Relaxed structures: P-3m1 MgO2H2(0001) on Fm-3m Ar(111)

4 cells of MgO2H2(0001) on 3 of Ar(111), with [2-1-10] along [1-21]; the film is strained by +1.6% and +1.6% in the plane and −0.3% along its normal. The learned potential PET-MAD placed the film on the substrate, for up to three pairs of terminations. DFT then relaxed up to 6 Å on each side of the interface, with the rest of the substrate held and the rest of the film rigid, and the same atoms of each slab alone.

The interface (21 Ar, 32 H, 16 Mg and 32 O atoms), relaxed in r2SCAN+rVV10:
101
Lattice="0 6.3399 0 -5.4905 -3.1699 0 0 0 51.84" pbc="T T F"
Ar -3.694 -0.013 6.606
Ar -0.034 -0.013 6.606
Ar -1.864 3.157 6.606
Ar -3.703 -2.132 9.695
Ar -1.873 1.038 9.695
Ar -0.043 4.208 9.695
Ar -1.83 -1.057 12.835
Ar -3.66 2.113 12.835
Ar 0 2.113 12.835
Ar -3.66 0 15.823
Ar 0 0 15.823
Ar -1.83 3.17 15.823
Ar -3.66 -2.113 18.812
Ar -1.83 1.057 18.812
Ar 0 4.227 18.812
Ar -0.07 1.97 21.879
Ar -1.931 5.19 21.881
Ar -3.746 1.995 21.97
Ar -1.05 3.552 24.917
Ar -2.883 0.384 25.228
Ar -4.715 3.558 25.222
H -3.835 -1.216 27.509
H -1.088 0.366 27.509
H -3.838 1.953 27.509
H -1.096 3.536 27.516
O -3.836 -1.215 28.466
O -1.09 0.369 28.466
O -3.836 1.955 28.465
O -1.092 3.539 28.472
Mg -4.752 0.37 29.488
Mg -2.006 1.955 29.489
Mg -4.751 3.539 29.488
Mg -2.006 5.124 29.489
O -2.921 0.37 30.515
O -0.175 1.954 30.516
O -2.923 3.539 30.517
O -0.176 5.125 30.517
H -2.922 0.369 31.477
H -0.175 1.952 31.478
H -2.926 3.538 31.479
H -0.177 5.124 31.479
H -3.84 -1.217 32.1
H -1.095 0.367 32.1
H -3.841 1.952 32.1
H -1.095 3.537 32.1
O -3.841 -1.217 33.062
O -1.095 0.368 33.062
O -3.841 1.953 33.062
O -1.095 3.538 33.062
Mg -4.755 0.368 34.089
Mg -2.01 1.953 34.089
Mg -4.755 3.538 34.089
Mg -2.01 5.122 34.089
O -2.924 0.367 35.115
O -0.179 1.952 35.115
O -2.924 3.537 35.115
O -0.179 5.122 35.115
H -2.924 0.366 36.08
H -0.179 1.951 36.08
H -2.924 3.535 36.08
H -0.179 5.12 36.08
H -3.84 -1.218 36.654
H -1.095 0.367 36.654
H -3.84 1.952 36.654
H -1.095 3.537 36.654
O -3.841 -1.217 37.62
O -1.095 0.368 37.62
O -3.841 1.953 37.62
O -1.095 3.538 37.62
Mg -4.755 0.368 38.647
Mg -2.01 1.953 38.647
Mg -4.755 3.538 38.647
Mg -2.01 5.122 38.647
O -2.924 0.367 39.672
O -0.179 1.952 39.672
O -2.924 3.537 39.672
O -0.179 5.122 39.672
H -2.924 0.366 40.638
H -0.179 1.951 40.638
H -2.924 3.535 40.638
H -0.179 5.12 40.638
H -3.841 -1.22 41.261
H -1.095 0.365 41.261
H -3.841 1.949 41.261
H -1.095 3.534 41.261
O -3.838 -1.221 42.221
O -1.093 0.364 42.221
O -3.838 1.949 42.221
O -1.093 3.534 42.221
Mg -4.754 0.365 43.256
Mg -2.009 1.951 43.256
Mg -4.754 3.535 43.256
Mg -2.009 5.12 43.256
O -2.923 0.365 44.266
O -0.178 1.949 44.266
O -2.923 3.534 44.266
O -0.178 5.12 44.266
H -2.917 0.359 45.222
H -0.172 1.944 45.222
H -2.917 3.529 45.222
H -0.172 5.114 45.222

The strained slab of P-3m1 MgO2H2(0001) alone (32 H, 16 Mg and 32 O atoms), relaxed in r2SCAN+rVV10:
80
Lattice="0 6.3399 0 -5.4905 -3.1699 0 0 0 30.72" pbc="T T F"
H -3.839 -1.22 6.504
H -1.094 0.365 6.504
H -3.84 1.949 6.504
H -1.094 3.534 6.504
O -3.841 -1.219 7.46
O -1.096 0.366 7.46
O -3.841 1.951 7.46
O -1.096 3.536 7.46
Mg -4.756 0.366 8.48
Mg -2.011 1.951 8.48
Mg -4.756 3.536 8.48
Mg -2.011 5.121 8.48
O -2.926 0.366 9.51
O -0.181 1.951 9.51
O -2.926 3.536 9.51
O -0.181 5.121 9.51
H -2.927 0.367 10.472
H -0.181 1.95 10.472
H -2.927 3.536 10.472
H -0.183 5.12 10.472
H -3.843 -1.219 11.093
H -1.099 0.366 11.093
H -3.845 1.951 11.093
H -1.099 3.534 11.093
O -3.845 -1.219 12.055
O -1.099 0.366 12.055
O -3.845 1.951 12.055
O -1.099 3.536 12.055
Mg -4.759 0.366 13.082
Mg -2.014 1.951 13.082
Mg -4.759 3.536 13.082
Mg -2.014 5.121 13.082
O -2.928 0.365 14.108
O -0.183 1.95 14.108
O -2.928 3.535 14.108
O -0.183 5.12 14.108
H -2.929 0.364 15.073
H -0.183 1.949 15.073
H -2.929 3.534 15.073
H -0.183 5.119 15.073
H -3.845 -1.22 15.647
H -1.099 0.365 15.647
H -3.845 1.95 15.647
H -1.099 3.535 15.647
O -3.845 -1.219 16.613
O -1.099 0.366 16.613
O -3.845 1.951 16.613
O -1.099 3.536 16.613
Mg -4.759 0.366 17.64
Mg -2.014 1.951 17.64
Mg -4.759 3.536 17.64
Mg -2.014 5.121 17.64
O -2.928 0.365 18.666
O -0.183 1.95 18.666
O -2.928 3.535 18.666
O -0.183 5.12 18.666
H -2.929 0.364 19.631
H -0.183 1.949 19.631
H -2.929 3.534 19.631
H -0.183 5.119 19.631
H -3.845 -1.222 20.255
H -1.1 0.363 20.255
H -3.845 1.948 20.255
H -1.1 3.533 20.255
O -3.842 -1.222 21.214
O -1.097 0.362 21.214
O -3.842 1.947 21.214
O -1.097 3.532 21.214
Mg -4.758 0.364 22.249
Mg -2.013 1.949 22.249
Mg -4.758 3.534 22.249
Mg -2.013 5.118 22.249
O -2.927 0.363 23.259
O -0.182 1.948 23.259
O -2.927 3.533 23.259
O -0.182 5.118 23.259
H -2.921 0.357 24.215
H -0.176 1.942 24.215
H -2.921 3.527 24.215
H -0.176 5.112 24.215
